Relaxed structures from a DFT study of gaseous GaMe2(OSiH3); name: dimethyl(siloxo)gallium

They can include metastable forms and fragments. An ion may have rearranged or come apart. Learned potentials proposed many of the starting structures.

The neutral form of GaMe2(OSiH3) (2 C, 1 Ga, 9 H, 1 O and 1 Si atoms, singlet), relaxed in ωB97X-D3(BJ):
14
pbc="F F F"
Ga -0.167 -0.49 -0.435
C 0.02 -1.266 -2.217
H -0.569 -2.185 -2.348
H 1.08 -1.494 -2.412
H -0.298 -0.532 -2.974
C -1.203 -1.018 1.138
H -1.892 -0.208 1.425
H -1.789 -1.933 0.967
H -0.53 -1.186 1.994
Si 1.07 2.065 0.977
O 0.82 1.006 -0.229
H 2.523 2.179 1.281
H 0.564 3.416 0.606
H 0.371 1.646 2.229

The cation of GaMe2(OSiH3) (2 C, 1 Ga, 9 H, 1 O and 1 Si atoms, charge +1, doublet), relaxed in ωB97X-D3(BJ):
14
pbc="F F F"
Ga 0.065 -0.2 -0.74
C -0.226 -1.409 -2.212
H -1.307 -1.565 -2.339
H 0.27 -2.365 -1.994
H 0.206 -0.945 -3.111
C -0.821 -1.152 1.101
H -1.526 -0.343 1.335
H -1.228 -2.098 0.729
H 0.108 -1.185 1.685
Si 0.906 2.303 1.158
O 0.687 1.279 -0.149
H 2.36 2.483 1.345
H 0.208 3.568 0.856
H 0.299 1.63 2.336

The anion of GaMe2(OSiH3) (2 C, 1 Ga, 9 H, 1 O and 1 Si atoms, charge -1, doublet), relaxed in ωB97X-D3(BJ):
14
pbc="F F F"
Ga 0.486 -0.923 -0.129
C 0.194 -1.379 -2.077
H -0.193 -2.406 -2.199
H 1.13 -1.293 -2.654
H -0.542 -0.676 -2.51
C -1.222 -0.869 0.968
H -1.94 -0.166 0.505
H -1.694 -1.867 1.01
H -1.04 -0.536 2.005
Si 0.962 1.985 0.993
O 1.117 0.891 -0.157
H 1.867 3.165 0.761
H -0.417 2.575 1.108
H 1.293 1.499 2.377
